Relaxed surfaces of TiPd12 (Im-3)

Miller indices refer to the conventional cell with roughly a = 7.4 Å. A slab's termination, or an adsorbate's site, needn't be the most stable one. Unless it was free, the lattice is the bulk crystal's, which may come from another functional.

A (110) slab (24 Pd and 2 Ti atoms), relaxed in r2SCAN with the first 10 atoms held:
26
Lattice="6.3811 0 0 -2.127 6.0162 0 0 0 24.164" pbc="T T F"
Pd 2.658 0.976 10.564
Pd 4.22 3.184 10.564
Pd 1.596 3.384 11.521
Pd -1.596 5.64 11.604
Pd -0.531 2.032 12.56
Pd 2.161 5.84 12.56
Pd 2.093 1.304 13.211
Pd 3.723 3.608 13.211
Pd -0.034 4.536 13.517
Ti 0 0 14.167
Pd 0.074 2.812 7.442
Pd 1.628 5.009 7.442
Pd 1.582 0.617 7.975
Pd 4.199 4.319 7.975
Pd 4.168 1.565 8.266
Ti 2.128 3.007 8.96
Pd 0.006 4.508 9.614
Pd 0.024 1.693 9.923
Pd 2.666 5.429 9.923
Pd 4.292 1.477 14.785
Pd 0.53 2.434 15.172
Pd 2.136 4.705 15.172
Pd 2.088 0.172 15.759
Pd 4.788 3.99 15.759
Pd 5.903 0.338 16.613
Pd 2.725 2.585 16.658

A (110) slab (48 Pd and 4 Ti atoms), relaxed in r2SCAN with the first 22 atoms held:
52
Lattice="6.3811 0 0 -2.127 12.0324 0 0 0 25.1203" pbc="T T F"
Pd -0.034 4.488 10.647
Pd 2.093 10.504 10.647
Pd -0.034 1.704 10.953
Pd 3.723 5.416 10.953
Pd 2.093 7.721 10.953
Pd -0.531 11.432 10.953
Pd 3.723 0.976 11.604
Pd 2.161 3.184 11.604
Pd -0.531 6.992 11.604
Pd 4.288 9.201 11.604
Pd 4.785 3.384 12.56
Pd 1.596 5.64 12.643
Pd 0.531 9.4 12.56
Pd 3.723 11.657 12.643
Pd 0.531 2.032 13.6
Pd 4.22 5.84 13.6
Pd 2.658 8.048 13.6
Pd -0.034 11.856 13.6
Pd 4.288 1.304 14.25
Pd 2.658 3.608 14.25
Pd 0.034 7.32 14.25
Pd -1.596 9.624 14.25
Pd 0.602 0.424 7.523
Pd -0.484 8.696 7.55
Pd 3.781 2.656 7.553
Pd -0.018 2.858 8.406
Pd 4.768 5.05 8.423
Pd 2.081 8.811 8.429
Pd 0.544 11.05 8.411
Pd 4.793 0.575 9.008
Pd 2.153 4.371 8.986
Pd 0.551 6.59 8.985
Pd 4.258 10.322 8.996
Pd 4.271 7.528 9.338
Pd 2.163 1.537 9.383
Ti 4.248 3.025 9.969
Ti 0.001 9.005 9.982
Pd -0.007 4.515 14.548
Pd 2.134 10.529 14.549
Ti 2.122 6.012 15.212
Ti 4.251 12.03 15.218
Pd 2.105 1.491 15.868
Pd 4.165 7.455 15.895
Pd 5.803 2.43 16.213
Pd 4.19 4.708 16.2
Pd 1.587 8.397 16.197
Pd -0.026 10.674 16.211
Pd 1.611 4.013 16.73
Pd 0.064 6.209 16.73
Pd 3.729 9.983 16.75
Pd 4.273 0.176 16.755
Pd 0.464 0.322 17.638

A (310) slab (60 Pd and 5 Ti atoms), relaxed in r2SCAN:
65
Lattice="7.3683 0 0 -3.6841 11.6503 0 0 0 25.1489" pbc="T T F"
Pd 0 0.337 7.565
Pd -1.424 8.093 7.558
Pd 1.424 8.093 7.558
Pd 3.684 4.058 7.685
Pd 2.358 1.663 7.822
Pd 5.01 1.663 7.822
Pd -1.363 5.383 8.082
Pd 1.363 5.383 8.082
Ti 3.684 9.376 8.07
Pd 0 3.015 8.167
Pd -1.402 10.683 8.241
Pd 1.402 10.683 8.241
Pd 3.684 6.805 8.375
Pd 0 7.254 9.715
Pd 2.259 3.409 9.853
Pd 5.109 3.409 9.853
Pd 3.684 11.047 10.001
Pd -2.324 8.645 10.077
Pd 2.324 8.645 10.077
Ti 0 4.697 10.22
Pd 2.329 0.726 10.416
Pd 5.039 0.726 10.416
Pd 0 9.951 10.538
Pd 2.281 5.975 10.646
Pd 5.087 5.975 10.646
Pd 0 2.106 10.754
Pd 3.684 2.59 12.038
Pd -2.273 10.354 12.198
Pd 2.273 10.354 12.198
Pd 0 6.371 12.278
Pd 1.349 3.958 12.41
Pd 6.019 3.958 12.41
Ti 3.684 0 12.574
Pd -2.335 7.692 12.739
Pd 2.335 7.692 12.739
Pd 3.684 5.279 12.871
Pd 1.411 1.296 12.951
Pd 5.958 1.296 12.951
Pd 0 9.06 13.111
Pd 3.684 9.545 14.395
Pd -1.403 5.675 14.503
Pd 1.403 5.675 14.503
Pd 3.684 1.699 14.61
Pd -1.355 10.924 14.733
Pd 1.355 10.924 14.733
Ti 3.684 6.954 14.929
Pd 0 0.603 15.148
Pd 1.36 3.005 15.072
Pd 6.008 3.005 15.072
Pd -1.425 8.242 15.295
Pd 1.425 8.242 15.295
Pd 3.684 4.397 15.434
Pd 0 4.846 16.774
Pd 2.283 0.968 16.908
Pd 5.086 0.968 16.908
Pd 3.684 8.635 16.982
Ti 0 2.275 17.079
Pd 2.321 6.267 17.067
Pd 5.047 6.267 17.067
Pd -1.326 9.987 17.327
Pd 1.326 9.987 17.327
Pd 0 7.592 17.464
Pd 2.26 3.558 17.591
Pd 5.108 3.558 17.591
Pd 3.684 11.314 17.584

A (100) slab (36 Pd and 3 Ti atoms), relaxed in r2SCAN with the first 13 atoms held:
39
Lattice="7.3683 0 0 0 7.3683 0 0 0 24.3999" pbc="T T F"
Pd 2.332 1.411 11.034
Pd 5.037 1.411 11.034
Ti 3.684 3.684 11.034
Pd 2.332 5.957 11.034
Pd 5.037 5.957 11.034
Pd 0 1.352 12.445
Pd 1.411 3.684 12.387
Pd 5.957 3.684 12.387
Pd 0 6.016 12.445
Pd 3.684 2.332 13.307
Pd 3.684 5.037 13.307
Pd 2.273 0 13.366
Pd 5.095 0 13.366
Pd 1.334 2.246 7.377
Pd 6.034 2.246 7.377
Pd 1.334 5.122 7.377
Pd 6.034 5.122 7.377
Ti 0 0 7.546
Pd 2.273 0 8.619
Pd 5.095 0 8.619
Pd 3.684 2.331 8.726
Pd 3.684 5.037 8.726
Pd 0 1.36 9.644
Pd 0 6.008 9.644
Pd 1.432 3.684 9.698
Pd 5.937 3.684 9.698
Ti 0 0 14.732
Pd 1.371 2.248 14.696
Pd 5.997 2.248 14.696
Pd 1.371 5.12 14.696
Pd 5.997 5.12 14.696
Pd 2.309 0 16.136
Pd 5.06 0 16.136
Pd 3.684 2.344 16.151
Pd 3.684 5.025 16.151
Pd 0 1.352 16.907
Pd 1.398 3.684 16.927
Pd 5.971 3.684 16.927
Pd 0 6.016 16.907

A (111) slab (60 Pd and 5 Ti atoms), relaxed in r2SCAN:
65
Lattice="10.4203 0 0 5.2102 9.0243 0 0 0 24.271" pbc="T T F"
Pd 11.336 3.672 7.464
Pd 7.933 6.395 7.464
Pd 11.993 7.981 7.464
Pd 9.794 1.46 7.908
Pd 5.924 1.58 7.868
Pd 3.616 3.104 7.868
Pd 6.09 4.341 7.868
Pd 14.68 7.752 7.908
Pd 6.787 8.837 7.908
Ti 10.42 6.016 8.037
Pd 8.749 3.962 8.265
Pd 13.035 5.596 8.265
Pd 9.477 8.49 8.265
Pd 7.844 0.445 9.498
Pd 1.674 2.008 9.498
Pd 6.112 6.571 9.498
Ti 0 0 9.949
Pd 4.311 1.658 10.047
Pd 6.829 2.904 10.047
Pd 4.491 4.462 10.047
Pd 11.13 4.563 9.994
Pd 8.807 6.128 9.994
Pd 11.324 7.358 9.994
Pd 9.492 2.458 10.483
Pd 13.966 6.992 10.483
Pd 7.803 8.599 10.483
Pd 6.185 0.59 11.65
Pd 2.628 3.373 11.65
Pd 6.817 5.062 11.65
Pd 8.826 0.163 12.083
Pd 0.938 1.299 12.083
Ti 5.21 3.008 12.135
Pd 5.866 7.562 12.083
Pd 9.482 4.717 12.188
Pd 12.014 5.854 12.188
Pd 9.764 7.478 12.188
Pd 3.603 0.954 12.621
Pd 7.792 2.643 12.621
Pd 4.235 5.427 12.621
Pd 11.348 3.558 13.788
Pd 7.828 6.442 13.788
Pd 12.085 8.049 13.788
Pd 5.93 1.554 14.224
Pd 3.591 3.112 14.224
Pd 6.11 4.358 14.224
Pd 9.71 1.453 14.277
Ti 10.42 6.016 14.321
Pd 14.727 7.683 14.277
Pd 6.824 8.913 14.277
Pd 8.747 4.008 14.773
Pd 12.996 5.571 14.773
Pd 9.518 8.47 14.773
Pd 7.806 0.42 16.006
Pd 1.671 2.054 16.006
Pd 6.154 6.55 16.006
Ti 0 0 16.234
Pd 4.33 1.676 16.403
Pd 6.804 2.912 16.403
Pd 4.496 4.436 16.403
Pd 11.047 4.557 16.363
Pd 8.843 6.203 16.363
Pd 11.371 7.288 16.363
Pd 9.505 2.344 16.807
Pd 14.058 7.06 16.807
Pd 7.698 8.645 16.807

A (211) slab (48 Pd and 4 Ti atoms), relaxed in r2SCAN:
52
Lattice="6.3811 0 0 0 10.4203 0 0 0 26.6844" pbc="T T F"
Pd 6.295 0.566 7.481
Pd 2.243 9.499 7.649
Pd 1.65 6.828 7.987
Pd 2.742 4.36 8.316
Pd 4.757 2.544 8.478
Pd 2.216 1.68 8.551
Ti 4.253 0.023 8.875
Pd 6.297 8.757 9.003
Pd 3.776 7.835 9.158
Pd 5.869 6.11 9.397
Pd 0.563 3.63 9.72
Pd 0.022 0.987 10.135
Pd 2.15 9.748 10.313
Pd 2.104 5.873 10.424
Pd 4.303 4.253 10.55
Pd 3.704 1.602 10.86
Pd 4.782 9.493 11.216
Pd 0.534 7.772 11.478
Pd 4.309 6.838 11.65
Ti 6.38 5.218 11.811
Pd 2.079 3.591 12.026
Pd 5.857 2.646 12.193
Pd 1.606 0.944 12.444
Pd 2.666 8.822 12.81
Pd 2.109 6.167 13.163
Pd 4.287 4.553 13.314
Pd 4.221 0.657 13.37
Pd 0.018 9.464 13.521
Pd 5.842 6.809 13.874
Pd 0.521 4.266 14.241
Pd 2.651 2.564 14.491
Pd 0.048 1.619 14.659
Ti 2.129 10.413 14.874
Pd 4.199 8.792 15.034
Pd 1.593 7.858 15.206
Pd 3.726 6.137 15.469
Pd 4.804 3.608 15.825
Pd 4.206 0.958 16.134
Pd 0.023 9.757 16.26
Pd 6.358 5.882 16.372
Pd 2.105 4.223 16.549
Pd 1.564 1.58 16.964
Pd 2.639 9.52 17.287
Pd 4.732 7.795 17.526
Pd 2.211 6.873 17.682
Ti 4.255 5.187 17.809
Pd 6.292 3.53 18.133
Pd 3.752 2.666 18.207
Pd 5.766 0.85 18.368
Pd 0.477 8.803 18.697
Pd 6.265 6.132 19.036
Pd 2.214 4.645 19.203

A (321) slab (72 Pd and 6 Ti atoms), relaxed in r2SCAN:
78
Lattice="6.3811 0 0 -2.127 15.9173 0 0 0 25.824" pbc="T T F"
Pd 2.157 14.973 7.514
Pd 2.109 0.548 7.708
Pd 2.583 3.294 7.725
Pd 1.618 5.92 7.799
Pd -0.563 7.665 7.873
Pd 1.981 8.675 7.86
Pd 4.311 11.805 8.088
Pd 0.494 12.802 8.09
Ti -0.048 10.21 8.181
Pd -1.62 14.47 8.195
Pd 5.88 1.156 8.277
Pd 0.022 3.814 8.482
Pd 4.222 5.435 8.518
Pd 4.233 9.33 9.259
Pd 2.064 10.944 9.372
Pd 2.687 13.539 9.662
Pd 3.759 0.305 9.814
Pd 4.257 2.941 9.815
Pd 1.546 1.958 9.899
Ti 2.134 4.538 9.908
Pd 2.683 7.122 10.039
Pd 0.014 6.14 10.056
Pd 0.519 8.823 10.183
Pd -0.558 11.458 10.296
Pd 0.044 14.131 10.456
Pd 4.203 15.688 10.593
Pd 0.033 3.644 11.313
Pd 4.214 5.25 11.381
Pd 4.774 7.907 11.58
Pd 3.694 10.504 11.699
Pd 1.582 12.199 11.812
Pd 4.235 13.191 11.827
Ti 2.12 14.784 11.947
Pd 2.154 0.478 12.094
Pd 4.811 1.467 12.077
Pd 2.69 3.151 12.142
Pd 1.586 5.723 12.235
Pd 2.156 8.386 12.412
Pd -0.041 10.013 12.55
Pd 0.041 13.862 13.274
Pd 4.225 15.49 13.412
Pd 0.541 2.236 13.589
Pd -0.563 4.807 13.682
Pd 3.697 6.492 13.747
Pd -0.027 7.481 13.73
Ti 4.261 9.092 13.877
Pd 2.146 10.685 13.997
Pd 4.799 11.677 14.012
Pd 2.687 13.372 14.125
Pd 3.735 0.052 14.244
Pd 4.294 2.708 14.443
Pd 2.094 4.315 14.511
Pd 2.178 8.188 15.231
Pd -0.044 9.745 15.368
Pd 0.558 12.418 15.528
Pd -0.519 15.053 15.641
Pd 5.825 0.837 15.785
Pd 2.113 1.819 15.768
Ti -0.007 3.421 15.916
Pd 0.582 6 15.925
Pd 4.251 5.017 16.009
Pd 4.749 7.653 16.01
Pd 3.694 10.337 16.162
Pd 4.317 12.932 16.452
Pd 2.148 14.546 16.565
Pd 4.286 2.524 17.306
Pd 2.105 4.144 17.342
Pd 2.628 6.803 17.547
Pd 1.62 9.406 17.629
Ti 0.048 13.666 17.643
Pd -0.494 11.074 17.734
Pd 2.07 12.071 17.736
Pd 2.69 0.293 17.951
Pd 0.509 2.039 18.025
Pd -1.981 15.201 17.964
Pd -0.456 4.664 18.099
Pd 0.018 7.41 18.116
Pd 4.225 8.903 18.31

A (301) slab (60 Pd and 5 Ti atoms), relaxed in r2SCAN with the first 23 atoms held:
65
Lattice="7.3683 0 0 3.6841 11.6503 0 0 0 26.0027" pbc="T T F"
Pd 7.368 11.086 11.155
Ti 7.368 4.66 11.409
Pd 3.684 9.885 11.663
Pd 3.684 2.002 12.01
Pd 6.016 6.816 12.127
Pd 8.721 6.816 12.127
Pd 1.411 0.428 12.456
Pd 5.957 0.428 12.456
Pd 2.273 4.232 12.692
Pd 5.095 4.232 12.692
Pd 6.016 9.494 13.02
Pd 8.721 9.494 13.02
Pd 7.368 2.658 13.137
Pd 3.684 6.426 13.485
Ti 3.684 0 13.739
Pd 7.368 5.224 13.993
Pd 3.684 8.992 14.34
Pd 2.332 2.156 14.457
Pd 5.037 2.156 14.457
Pd 5.957 7.418 14.786
Pd 8.78 7.418 14.786
Pd 5.095 11.223 15.022
Pd 9.641 11.223 15.022
Pd 3.684 11.249 7.47
Pd 2.371 4.489 7.608
Pd 4.998 4.489 7.608
Pd 5.982 9.755 7.844
Pd 8.754 9.755 7.844
Pd 1.411 1.897 8.059
Pd 5.957 1.897 8.059
Pd 2.33 7.198 8.337
Pd 5.039 7.198 8.337
Pd 3.684 0.366 8.485
Pd 7.368 4.101 8.798
Ti 3.684 9.286 9.049
Pd 3.684 2.875 9.334
Pd 7.368 6.658 9.624
Pd 5.047 11.472 9.815
Pd 9.69 11.472 9.815
Pd 2.275 5.087 10.155
Pd 5.094 5.087 10.155
Pd 5.963 8.873 10.367
Pd 8.774 8.873 10.367
Pd 1.353 2.505 10.682
Pd 6.015 2.505 10.682
Pd 3.684 7.319 10.801
Pd 2.302 4.828 15.369
Pd 5.066 4.828 15.369
Pd 7.368 9.65 15.438
Pd 7.368 1.771 15.728
Ti 3.684 6.966 16.074
Pd 3.684 0.554 16.355
Pd 7.368 4.318 16.811
Pd 5.034 9.19 16.804
Pd 9.703 9.19 16.804
Pd 2.268 2.755 17.195
Pd 5.101 2.755 17.195
Pd 5.986 6.574 17.398
Pd 8.751 6.574 17.398
Pd 1.365 0.176 17.711
Pd 6.004 0.176 17.711
Pd 3.684 4.996 17.751
Pd 7.368 8.819 17.974
Ti 7.368 2.171 18.053
Pd 3.684 7.6 18.488

A (100) slab (72 Pd and 6 Ti atoms), relaxed in r2SCAN:
78
Lattice="7.3683 0 0 0 14.7366 0 0 0 25.7524" pbc="T T F"
Pd 2.231 6.026 7.427
Pd 5.138 6.026 7.427
Pd 2.237 8.726 7.433
Pd 5.132 8.726 7.433
Ti 0 7.374 7.6
Pd 0 5.053 8.64
Pd 0 9.687 8.658
Pd 0 2.231 8.767
Pd 2.329 3.614 8.764
Pd 5.039 3.614 8.764
Pd 2.327 11.125 8.788
Pd 5.041 11.125 8.788
Pd 0 12.502 8.78
Pd 3.684 1.373 9.604
Pd 3.684 13.357 9.622
Pd 1.344 14.729 9.591
Pd 6.024 14.729 9.591
Pd 3.684 5.941 9.711
Pd 1.356 7.379 9.679
Pd 6.012 7.379 9.679
Pd 3.684 8.81 9.724
Pd 1.431 2.302 11.021
Pd 5.937 2.302 11.021
Ti 3.684 3.678 11.001
Pd 1.408 5.019 11.024
Pd 5.96 5.019 11.024
Ti 3.684 11.063 11.035
Pd 1.421 12.427 11.046
Pd 5.947 12.427 11.046
Pd 1.401 9.72 11.06
Pd 5.968 9.72 11.06
Pd 3.684 1.409 12.35
Pd 3.684 5.95 12.409
Pd 3.684 8.788 12.421
Pd 3.684 13.328 12.369
Pd 1.356 14.732 12.437
Pd 6.012 14.732 12.437
Pd 1.353 7.368 12.458
Pd 6.015 7.368 12.458
Pd 0 2.264 13.331
Pd 2.331 3.684 13.294
Pd 5.037 3.684 13.294
Pd 0 5.103 13.343
Pd 2.328 11.057 13.316
Pd 5.04 11.057 13.316
Pd 0 9.643 13.402
Pd 0 12.461 13.383
Pd 2.283 1.332 14.692
Pd 5.085 1.332 14.692
Pd 2.276 6.034 14.729
Pd 5.093 6.034 14.729
Pd 2.253 8.751 14.731
Pd 5.115 8.751 14.731
Pd 2.263 13.362 14.707
Pd 5.106 13.362 14.707
Ti 0 14.726 14.717
Ti 0 7.374 14.752
Pd 0 2.242 16.029
Pd 0 5.112 16.042
Pd 2.328 3.673 16.073
Pd 5.04 3.673 16.073
Pd 0 9.679 16.149
Pd 0 12.432 16.13
Pd 2.34 11.06 16.161
Pd 5.028 11.06 16.161
Pd 1.355 7.438 16.989
Pd 6.013 7.438 16.989
Pd 3.684 8.822 16.985
Pd 3.684 13.287 16.972
Pd 1.357 14.664 16.964
Pd 6.012 14.664 16.964
Pd 3.684 1.366 17.095
Pd 3.684 5.999 17.113
Ti 3.684 3.679 18.153
Pd 1.447 2.327 18.32
Pd 5.921 2.327 18.32
Pd 1.453 5.026 18.325
Pd 5.915 5.026 18.325
